Relaxed structures: I4122 CdAs2(100) on P-3m1 PtS2(0001)

2 cells of CdAs2(100) on 7 of PtS2(0001), with [011] along [5-4-10]; the film is strained by +1.9% and +0.1% in the plane and −1.3% along its normal. The learned potential PET-MAD placed the film on the substrate, for up to three pairs of terminations. DFT then relaxed up to 6 Å on each side of the interface, with the rest of the substrate held and the rest of the film rigid, and the same atoms of each slab alone.

The interface (48 As, 24 Cd, 35 Pt and 70 S atoms), relaxed in r2SCAN+rVV10:
177
Lattice="-1.7781 9.2391 0 -7.1123 -6.1594 0 0 0 64" pbc="T T F"
S -7.116 -2.06 7.74
S -3.56 -2.06 7.74
S -5.338 1.02 7.74
S -1.782 1.02 7.74
S -7.116 4.1 7.74
S -3.56 4.1 7.74
S -1.782 7.179 7.74
Pt -5.338 -3.087 8.977
Pt -7.116 -0.008 8.977
Pt -3.56 -0.008 8.977
Pt -5.338 3.072 8.977
Pt -1.782 3.072 8.977
Pt -3.56 6.152 8.977
Pt -1.782 9.232 8.977
S -7.116 -4.111 10.19
S -5.338 -1.031 10.19
S -1.782 -1.031 10.19
S -7.116 2.048 10.19
S -3.56 2.048 10.19
S -5.338 5.128 10.19
S -1.782 5.128 10.19
S -7.112 -2.053 12.823
S -3.556 -2.053 12.823
S -5.334 1.027 12.823
S -1.778 1.027 12.823
S -7.112 4.106 12.823
S -3.556 4.106 12.823
S -1.778 7.186 12.823
Pt -5.334 -3.08 14.048
Pt -7.112 0 14.048
Pt -3.556 0 14.048
Pt 0 0 14.048
Pt -5.334 3.08 14.048
Pt -1.778 3.08 14.048
Pt -3.556 6.159 14.048
S -7.112 -4.106 15.273
S -5.334 -1.027 15.273
S -1.778 -1.027 15.273
S -7.112 2.053 15.273
S -3.556 2.053 15.273
S -5.334 5.133 15.273
S -1.778 5.133 15.273
S -7.112 -2.053 17.917
S -3.556 -2.053 17.917
S -5.334 1.027 17.917
S -1.778 1.027 17.917
S -7.112 4.106 17.917
S -3.556 4.106 17.917
S -1.778 7.186 17.917
Pt -5.334 -3.08 19.142
Pt -7.112 0 19.142
Pt -3.556 0 19.142
Pt 0 0 19.142
Pt -5.334 3.08 19.142
Pt -1.778 3.08 19.142
Pt -3.556 6.159 19.142
S -7.112 -4.106 20.367
S -5.334 -1.027 20.367
S -1.778 -1.027 20.367
S -7.112 2.053 20.367
S -3.556 2.053 20.367
S -5.334 5.133 20.367
S -1.778 5.133 20.367
S -7.112 -2.053 23.01
S -3.556 -2.053 23.01
S -5.334 1.027 23.01
S -1.778 1.027 23.01
S -7.112 4.106 23.01
S -3.556 4.106 23.01
S -1.778 7.186 23.01
Pt -5.334 -3.08 24.235
Pt -7.112 0 24.235
Pt -3.556 0 24.235
Pt 0 0 24.235
Pt -5.334 3.08 24.235
Pt -1.778 3.08 24.235
Pt -3.556 6.159 24.235
S -7.112 -4.106 25.46
S -5.334 -1.027 25.46
S -1.778 -1.027 25.46
S -7.112 2.053 25.46
S -3.556 2.053 25.46
S -5.334 5.133 25.46
S -1.778 5.133 25.46
S -5.32 1.002 28.135
S -7.136 4.109 28.149
S -7.112 -2.092 28.162
S -3.533 -2.065 28.165
S -1.782 1.032 28.173
S -3.552 4.111 28.157
S -1.76 7.193 28.159
Pt -5.338 3.074 29.341
Pt -5.322 -3.092 29.386
Pt -7.104 -0.026 29.358
Pt -3.566 -0.006 29.386
Pt -0.001 0.006 29.391
Pt -1.782 3.078 29.4
Pt -3.539 6.143 29.388
S -7.11 -4.096 30.637
S -5.331 -1.032 30.63
S -7.087 2.005 30.6
S -3.61 2.04 30.612
S -5.313 5.122 30.61
S -1.76 5.13 30.63
S -1.778 -1.008 30.656
Cd -1.11 0.375 32.935
Cd -5.404 2.099 32.935
As -6.748 4.29 33.323
As -2.236 2.706 33.374
As -4.967 5.131 34.744
As -7.599 -2.608 34.791
As -3.738 1.416 34.829
As -8.204 2.958 34.796
As -7.106 -4.465 36.321
As -4.474 3.273 36.288
Cd -4.724 -3.122 36.672
Cd -2.068 4.571 36.672
Cd -6.703 1.882 36.84
Cd -2.236 0.349 36.881
As -5.761 -0.652 37.217
As -3.093 7.043 37.217
As -7.358 -1.695 38.741
As -4.16 0.385 38.74
As -8.605 1.925 38.74
As -4.691 6.004 38.741
As -3.537 -1.424 40.263
As -7.982 0.116 40.263
Cd -5.854 -2.773 40.721
Cd -1.217 -0.074 40.721
Cd -5.662 1.465 40.721
Cd -3.187 4.926 40.721
As -2.204 2.423 41.162
As -6.649 3.963 41.162
As -7.716 -2.695 42.688
As -3.801 1.385 42.69
As -8.247 2.925 42.69
As -5.049 5.004 42.688
As -7.093 -4.503 44.211
As -4.426 3.196 44.211
Cd -4.773 -3.154 44.67
Cd -2.298 0.306 44.669
Cd -6.743 1.846 44.669
Cd -2.106 4.545 44.67
As -5.76 -0.656 45.11
As -3.093 7.043 45.11
As -7.358 -1.695 46.638
As -4.16 0.385 46.636
As -8.605 1.925 46.636
As -4.691 6.004 46.638
As -3.537 -1.424 48.159
As -7.982 0.116 48.159
Cd -5.854 -2.773 48.617
Cd -1.217 -0.074 48.618
Cd -5.662 1.465 48.618
Cd -3.187 4.926 48.617
As -2.204 2.423 49.058
As -6.649 3.963 49.058
As -7.716 -2.695 50.584
As -3.801 1.385 50.586
As -8.247 2.925 50.586
As -5.049 5.004 50.584
As -7.103 -4.507 52.09
As -4.436 3.192 52.09
Cd -4.829 -3.05 52.425
Cd -2.162 4.649 52.425
Cd -2.323 0.371 52.68
Cd -6.768 1.911 52.68
As -5.679 -0.59 53.066
As -3.012 7.109 53.066
As -7.42 -1.615 54.474
As -4.753 6.084 54.474
As -4.115 0.462 54.641
As -8.56 2.002 54.641
As -3.245 -1.309 56.085
As -7.69 0.231 56.085
Cd -5.604 -2.288 56.168
Cd -2.937 5.411 56.168

The strained slab of I4122 CdAs2(100) alone (48 As and 24 Cd atoms), relaxed in r2SCAN+rVV10:
72
Lattice="-1.7781 9.2391 0 -7.1123 -6.1594 0 0 0 38.4" pbc="T T F"
Cd -1.065 0.569 7.745
Cd -5.51 2.109 7.745
As -2.376 2.736 7.774
As -6.821 4.276 7.774
As -7.668 -2.582 9.212
As -5 5.117 9.212
As -3.698 1.409 9.395
As -8.143 2.949 9.395
As -7.114 -4.384 10.814
As -4.447 3.315 10.814
Cd -4.695 -3.088 11.168
Cd -2.028 4.612 11.168
Cd -2.174 0.392 11.495
Cd -6.619 1.932 11.495
As -5.754 -0.641 11.746
As -3.087 7.058 11.746
As -7.353 -1.68 13.276
As -4.155 0.399 13.274
As -8.601 1.939 13.274
As -4.686 6.019 13.276
As -3.532 -1.409 14.797
As -7.977 0.131 14.797
Cd -5.849 -2.759 15.255
Cd -1.212 -0.06 15.256
Cd -5.657 1.48 15.256
Cd -3.182 4.941 15.255
As -2.199 2.438 15.696
As -6.644 3.978 15.696
As -7.712 -2.68 17.222
As -3.797 1.4 17.224
As -8.242 2.939 17.224
As -5.045 5.019 17.222
As -7.088 -4.489 18.745
As -4.421 3.211 18.745
Cd -4.769 -3.139 19.204
Cd -2.293 0.321 19.204
Cd -6.739 1.861 19.204
Cd -2.101 4.56 19.204
As -5.755 -0.642 19.645
As -3.088 7.058 19.645
As -7.353 -1.68 21.172
As -4.155 0.399 21.171
As -8.601 1.939 21.171
As -4.686 6.019 21.172
As -3.532 -1.409 22.694
As -7.977 0.131 22.694
Cd -5.849 -2.759 23.152
Cd -1.212 -0.06 23.152
Cd -5.657 1.48 23.152
Cd -3.182 4.941 23.152
As -2.199 2.438 23.593
As -6.644 3.978 23.593
As -7.712 -2.68 25.119
As -3.797 1.4 25.12
As -8.242 2.939 25.12
As -5.045 5.019 25.119
As -7.098 -4.492 26.624
As -4.431 3.207 26.624
Cd -4.824 -3.035 26.959
Cd -2.157 4.664 26.959
Cd -2.318 0.385 27.214
Cd -6.763 1.925 27.214
As -5.674 -0.575 27.601
As -3.007 7.124 27.601
As -7.415 -1.6 29.008
As -4.748 6.099 29.008
As -4.11 0.476 29.175
As -8.555 2.016 29.175
As -3.24 -1.294 30.62
As -7.685 0.246 30.62
Cd -5.599 -2.273 30.702
Cd -2.932 5.426 30.702
